Relaxed structures from a DFT study of SiCl3 adsorbed on bare Cu(111)

They can include metastable forms and reference structures, such as a clean host or a free molecule. Learned potentials proposed many of the starting structures, and made any amorphous part.

A slab (3 Cl, 64 Cu and 1 Si atoms), relaxed in r2SCAN+rVV10 with the first 32 atoms held:
68
Lattice="10.07 0 0 -5.035 8.7209 0 0 0 27" pbc="T T F"
Cu 0 1.454 5
Cu 2.518 1.454 5
Cu 5.035 1.454 5
Cu 7.553 1.454 5
Cu -1.259 3.634 5
Cu 1.259 3.634 5
Cu 3.776 3.634 5
Cu 6.294 3.634 5
Cu -2.518 5.814 5
Cu 0 5.814 5
Cu 2.518 5.814 5
Cu 5.035 5.814 5
Cu -3.776 7.994 5
Cu -1.259 7.994 5
Cu 1.259 7.994 5
Cu 3.776 7.994 5
Cu 1.259 0.727 7.056
Cu 3.776 0.727 7.056
Cu 6.294 0.727 7.056
Cu 8.811 0.727 7.056
Cu 0 2.907 7.056
Cu 2.518 2.907 7.056
Cu 5.035 2.907 7.056
Cu 7.553 2.907 7.056
Cu -1.259 5.087 7.056
Cu 1.259 5.087 7.056
Cu 3.776 5.087 7.056
Cu 6.294 5.087 7.056
Cu -2.518 7.267 7.056
Cu 0 7.267 7.056
Cu 2.518 7.267 7.056
Cu 5.035 7.267 7.056
Cu 2.478 0.022 9.093
Cu 4.999 0.017 9.093
Cu 7.518 0.02 9.094
Cu 10.034 0.02 9.09
Cu 1.22 2.211 9.102
Cu 3.735 2.198 9.098
Cu 6.258 2.197 9.098
Cu 8.781 2.2 9.098
Cu -0.035 4.385 9.1
Cu 2.485 4.384 9.089
Cu 4.997 4.38 9.099
Cu 7.519 4.38 9.096
Cu 1.221 6.546 9.128
Cu -1.284 6.552 9.113
Cu 3.73 6.555 9.109
Cu 6.257 6.565 9.089
Cu -0.052 1.47 11.127
Cu 2.472 1.472 11.13
Cu 4.992 1.475 11.129
Cu 7.505 1.474 11.132
Cu -1.319 3.64 11.115
Cu 3.746 3.642 11.118
Cu 1.219 3.653 11.13
Cu 6.249 3.653 11.126
Cu -2.582 5.838 11.114
Cu 5.002 5.841 11.117
Cu -3.826 8.022 11.124
Cu -1.312 8.034 11.114
Cu 1.214 8.034 11.117
Cu 3.733 8.029 11.119
Cu 2.487 5.844 11.171
Cu -0.067 5.852 11.195
Si 1.279 4.384 13.251
Cl 2.92 5.548 13.904
Cl -0.342 5.621 13.85
Cl 1.215 2.823 14.604

A slab (3 Cl, 64 Cu and 1 Si atoms), relaxed in r2SCAN+rVV10 with the first 32 atoms held:
68
Lattice="10.07 0 0 -5.035 8.7209 0 0 0 27" pbc="T T F"
Cu 0 1.454 5
Cu 2.518 1.454 5
Cu 5.035 1.454 5
Cu 7.553 1.454 5
Cu -1.259 3.634 5
Cu 1.259 3.634 5
Cu 3.776 3.634 5
Cu 6.294 3.634 5
Cu -2.518 5.814 5
Cu 0 5.814 5
Cu 2.518 5.814 5
Cu 5.035 5.814 5
Cu -3.776 7.994 5
Cu -1.259 7.994 5
Cu 1.259 7.994 5
Cu 3.776 7.994 5
Cu 1.259 0.727 7.056
Cu 3.776 0.727 7.056
Cu 6.294 0.727 7.056
Cu 8.811 0.727 7.056
Cu 0 2.907 7.056
Cu 2.518 2.907 7.056
Cu 5.035 2.907 7.056
Cu 7.553 2.907 7.056
Cu -1.259 5.087 7.056
Cu 1.259 5.087 7.056
Cu 3.776 5.087 7.056
Cu 6.294 5.087 7.056
Cu -2.518 7.267 7.056
Cu 0 7.267 7.056
Cu 2.518 7.267 7.056
Cu 5.035 7.267 7.056
Cu 2.478 0.017 9.089
Cu 5.001 0.02 9.096
Cu 7.518 0.02 9.091
Cu 10.031 0.023 9.094
Cu 1.217 2.209 9.11
Cu 3.741 2.2 9.097
Cu 6.265 2.204 9.102
Cu 8.772 2.207 9.095
Cu -0.027 4.386 9.107
Cu 2.472 4.375 9.114
Cu 5.002 4.382 9.094
Cu 7.526 4.376 9.091
Cu -1.289 6.55 9.108
Cu 1.214 6.558 9.112
Cu 3.74 6.561 9.092
Cu 6.258 6.558 9.096
Cu -0.057 1.457 11.117
Cu 2.481 1.465 11.115
Cu 4.992 1.478 11.13
Cu 7.501 1.471 11.129
Cu -1.311 3.654 11.13
Cu 3.746 3.657 11.117
Cu 6.243 3.657 11.13
Cu -2.587 5.843 11.119
Cu 2.484 5.849 11.118
Cu 4.985 5.84 11.129
Cu -3.827 8.019 11.12
Cu -1.309 8.034 11.113
Cu 1.216 8.032 11.12
Cu 3.727 8.017 11.128
Cu 1.234 3.652 11.183
Cu -0.044 5.86 11.176
Si -0.717 4.031 13.256
Cl 1.157 3.245 13.865
Cl -0.508 6.048 13.873
Cl 8.028 3.232 14.626

A slab (3 Cl, 64 Cu and 1 Si atoms), relaxed in r2SCAN+rVV10 with the first 32 atoms held:
68
Lattice="10.07 0 0 -5.035 8.7209 0 0 0 27" pbc="T T F"
Cu 0 1.454 5
Cu 2.518 1.454 5
Cu 5.035 1.454 5
Cu 7.553 1.454 5
Cu -1.259 3.634 5
Cu 1.259 3.634 5
Cu 3.776 3.634 5
Cu 6.294 3.634 5
Cu -2.518 5.814 5
Cu 0 5.814 5
Cu 2.518 5.814 5
Cu 5.035 5.814 5
Cu -3.776 7.994 5
Cu -1.259 7.994 5
Cu 1.259 7.994 5
Cu 3.776 7.994 5
Cu 1.259 0.727 7.056
Cu 3.776 0.727 7.056
Cu 6.294 0.727 7.056
Cu 8.811 0.727 7.056
Cu 0 2.907 7.056
Cu 2.518 2.907 7.056
Cu 5.035 2.907 7.056
Cu 7.553 2.907 7.056
Cu -1.259 5.087 7.056
Cu 1.259 5.087 7.056
Cu 3.776 5.087 7.056
Cu 6.294 5.087 7.056
Cu -2.518 7.267 7.056
Cu 0 7.267 7.056
Cu 2.518 7.267 7.056
Cu 5.035 7.267 7.056
Cu 2.479 0.026 9.105
Cu 5 0.02 9.098
Cu 7.519 0.02 9.094
Cu 10.034 0.023 9.095
Cu 1.225 2.201 9.085
Cu 3.735 2.203 9.104
Cu 6.259 2.201 9.096
Cu 8.781 2.215 9.118
Cu -0.042 4.375 9.103
Cu 2.478 4.384 9.089
Cu 4.998 4.384 9.094
Cu 7.53 4.376 9.12
Cu -1.293 6.56 9.098
Cu 1.227 6.554 9.102
Cu 3.738 6.56 9.099
Cu 6.257 6.561 9.092
Cu -0.041 1.461 11.115
Cu 2.478 1.472 11.145
Cu 4.991 1.478 11.13
Cu 7.498 1.469 11.119
Cu 1.231 3.659 11.103
Cu 3.74 3.664 11.126
Cu 6.233 3.659 11.116
Cu 4.99 5.844 11.127
Cu -2.57 5.856 11.121
Cu -0.044 5.858 11.117
Cu 2.481 5.852 11.139
Cu -3.825 8.017 11.127
Cu -1.303 8.022 11.127
Cu 1.216 8.027 11.128
Cu 3.731 8.022 11.127
Cu -1.322 3.661 11.212
Si 0.901 3.628 13.299
Cl -1.173 3.622 13.815
Cl 1.633 1.974 14.325
Cl 1.63 5.271 14.342

A slab (3 Cl, 64 Cu and 1 Si atoms), relaxed in r2SCAN+rVV10 with the first 32 atoms held:
68
Lattice="10.07 0 0 -5.035 8.7209 0 0 0 27" pbc="T T F"
Cu 0 1.454 5
Cu 2.518 1.454 5
Cu 5.035 1.454 5
Cu 7.553 1.454 5
Cu -1.259 3.634 5
Cu 1.259 3.634 5
Cu 3.776 3.634 5
Cu 6.294 3.634 5
Cu -2.518 5.814 5
Cu 0 5.814 5
Cu 2.518 5.814 5
Cu 5.035 5.814 5
Cu -3.776 7.994 5
Cu -1.259 7.994 5
Cu 1.259 7.994 5
Cu 3.776 7.994 5
Cu 1.259 0.727 7.056
Cu 3.776 0.727 7.056
Cu 6.294 0.727 7.056
Cu 8.811 0.727 7.056
Cu 0 2.907 7.056
Cu 2.518 2.907 7.056
Cu 5.035 2.907 7.056
Cu 7.553 2.907 7.056
Cu -1.259 5.087 7.056
Cu 1.259 5.087 7.056
Cu 3.776 5.087 7.056
Cu 6.294 5.087 7.056
Cu -2.518 7.267 7.056
Cu 0 7.267 7.056
Cu 2.518 7.267 7.056
Cu 5.035 7.267 7.056
Cu 2.49 0.016 9.091
Cu 4.991 0.021 9.096
Cu 7.513 0.022 9.094
Cu 10.037 0.022 9.095
Cu 1.223 2.199 9.094
Cu 3.741 2.193 9.102
Cu 6.259 2.2 9.091
Cu 8.775 2.202 9.092
Cu -0.036 4.393 9.114
Cu 2.483 4.381 9.096
Cu 5 4.38 9.096
Cu 7.515 4.391 9.112
Cu -1.295 6.552 9.109
Cu 1.212 6.563 9.11
Cu 3.741 6.566 9.089
Cu 6.271 6.562 9.108
Cu -0.048 1.485 11.128
Cu 2.471 1.487 11.13
Cu 4.993 1.49 11.129
Cu 7.507 1.485 11.128
Cu -1.306 3.645 11.118
Cu 1.223 3.649 11.117
Cu 3.733 3.659 11.13
Cu 6.238 3.65 11.119
Cu 2.488 5.84 11.114
Cu 4.974 5.838 11.113
Cu -3.837 8.041 11.118
Cu -1.304 8.032 11.132
Cu 1.226 8.043 11.117
Cu 3.729 8.026 11.119
Cu -2.581 5.828 11.179
Cu -0.028 5.826 11.183
Si -1.344 7.326 13.255
Cl -2.965 6.084 13.839
Cl 0.295 6.124 13.867
Cl 3.659 0.129 14.648

A slab (3 Cl, 64 Cu and 1 Si atoms), relaxed in rev-vdW-DF2 with the first 32 atoms held:
68
Lattice="10.204 0 0 -5.102 8.8369 0 0 0 27.3591" pbc="T T F"
Cu 0 1.473 5.066
Cu 2.551 1.473 5.066
Cu 5.102 1.473 5.066
Cu 7.653 1.473 5.066
Cu -1.276 3.682 5.066
Cu 1.276 3.682 5.066
Cu 3.826 3.682 5.066
Cu 6.378 3.682 5.066
Cu -2.551 5.891 5.066
Cu 0 5.891 5.066
Cu 2.551 5.891 5.066
Cu 5.102 5.891 5.066
Cu -3.826 8.1 5.066
Cu -1.276 8.1 5.066
Cu 1.276 8.1 5.066
Cu 3.826 8.1 5.066
Cu 1.276 0.737 7.15
Cu 3.826 0.737 7.15
Cu 6.378 0.737 7.15
Cu 8.928 0.737 7.15
Cu 0 2.946 7.15
Cu 2.551 2.946 7.15
Cu 5.102 2.946 7.15
Cu 7.653 2.946 7.15
Cu -1.276 5.155 7.15
Cu 1.276 5.155 7.15
Cu 3.826 5.155 7.15
Cu 6.378 5.155 7.15
Cu -2.551 7.364 7.15
Cu 0 7.364 7.15
Cu 2.552 7.364 7.15
Cu 5.102 7.364 7.15
Cu 2.528 0.013 9.213
Cu 5.061 0.017 9.217
Cu 7.617 0.021 9.213
Cu 10.174 0.021 9.213
Cu 1.243 2.226 9.213
Cu 3.795 2.221 9.22
Cu 6.347 2.228 9.21
Cu 8.895 2.229 9.211
Cu -0.033 4.448 9.229
Cu 2.519 4.437 9.215
Cu 5.07 4.436 9.214
Cu 7.619 4.447 9.231
Cu -1.31 6.639 9.227
Cu 1.234 6.649 9.225
Cu 6.357 6.647 9.227
Cu 3.795 6.651 9.208
Cu -0.042 1.5 11.277
Cu 2.51 1.504 11.276
Cu 5.066 1.507 11.274
Cu 7.614 1.501 11.277
Cu -1.315 3.692 11.268
Cu 1.243 3.697 11.267
Cu 3.788 3.705 11.279
Cu 6.329 3.696 11.268
Cu -2.609 5.9 11.323
Cu -0.023 5.901 11.312
Cu 2.526 5.914 11.262
Cu 5.047 5.912 11.26
Cu -3.882 8.141 11.264
Cu -1.314 8.133 11.285
Cu 1.25 8.143 11.265
Cu 3.786 8.129 11.269
Si -1.34 7.47 13.447
Cl -2.94 6.171 14.025
Cl 0.34 6.334 14.097
Cl 3.648 0.191 14.823

A slab (3 Cl, 64 Cu and 1 Si atoms), relaxed in vdW-DF2 with the first 32 atoms held:
68
Lattice="10.6168 0 0 -5.3084 9.1944 0 0 0 28.4661" pbc="T T F"
Cu 0 1.533 5.271
Cu 2.655 1.533 5.271
Cu 5.308 1.533 5.271
Cu 7.963 1.533 5.271
Cu -1.327 3.831 5.271
Cu 1.327 3.831 5.271
Cu 3.981 3.831 5.271
Cu 6.636 3.831 5.271
Cu -2.655 6.13 5.271
Cu 0 6.13 5.271
Cu 2.655 6.13 5.271
Cu 5.308 6.13 5.271
Cu -3.981 8.428 5.271
Cu -1.327 8.428 5.271
Cu 1.327 8.428 5.271
Cu 3.981 8.428 5.271
Cu 1.327 0.766 7.439
Cu 3.981 0.766 7.439
Cu 6.636 0.766 7.439
Cu 9.289 0.766 7.439
Cu 0 3.065 7.439
Cu 2.655 3.065 7.439
Cu 5.308 3.065 7.439
Cu 7.963 3.065 7.439
Cu -1.327 5.363 7.439
Cu 1.327 5.363 7.439
Cu 3.981 5.363 7.439
Cu 6.636 5.363 7.439
Cu -2.655 7.662 7.439
Cu 0 7.662 7.439
Cu 2.655 7.662 7.439
Cu 5.308 7.662 7.439
Cu 2.651 0.006 9.606
Cu 5.271 0.004 9.608
Cu 7.935 0.014 9.588
Cu 10.596 0.015 9.58
Cu 1.307 2.308 9.59
Cu 3.957 2.304 9.59
Cu 6.615 2.311 9.579
Cu 9.267 2.312 9.58
Cu -0.025 4.611 9.579
Cu 2.632 4.611 9.584
Cu 5.287 4.609 9.584
Cu 7.942 4.613 9.588
Cu -1.355 6.928 9.609
Cu 1.3 6.915 9.589
Cu 3.96 6.909 9.584
Cu 6.622 6.909 9.589
Cu -0.03 1.548 11.734
Cu 2.621 1.576 11.738
Cu 5.301 1.575 11.71
Cu 7.945 1.552 11.736
Cu -1.349 3.837 11.736
Cu 1.303 3.848 11.737
Cu 6.611 3.843 11.742
Cu 3.96 3.854 11.738
Cu -2.695 6.114 11.736
Cu -0.008 6.119 11.711
Cu 2.639 6.138 11.737
Cu 5.278 6.138 11.738
Cu -4.033 8.438 11.709
Cu 1.336 8.443 11.736
Cu 3.962 8.442 11.737
Cu -1.346 8.441 11.839
Si -1.371 8.453 14.166
Cl 2.943 0.938 15.024
Cl -2.34 6.761 15.028
Cl 0.566 8.473 15.054

The free adsorbate (3 Cl and 1 Si atoms, net moment 1 μB), relaxed in rev-vdW-DF2:
4
pbc="F F F"
Si -0.444 -0.026 -0.269
Cl 1.012 -1.13 -1.225
Cl 0.169 1.938 -0.132
Cl -0.736 -0.783 1.626

The free adsorbate (3 Cl and 1 Si atoms, net moment 1 μB), relaxed in vdW-DF2:
4
pbc="F F F"
Si -0.448 -0.027 -0.272
Cl 1.025 -1.146 -1.244
Cl 0.17 1.965 -0.132
Cl -0.747 -0.792 1.648
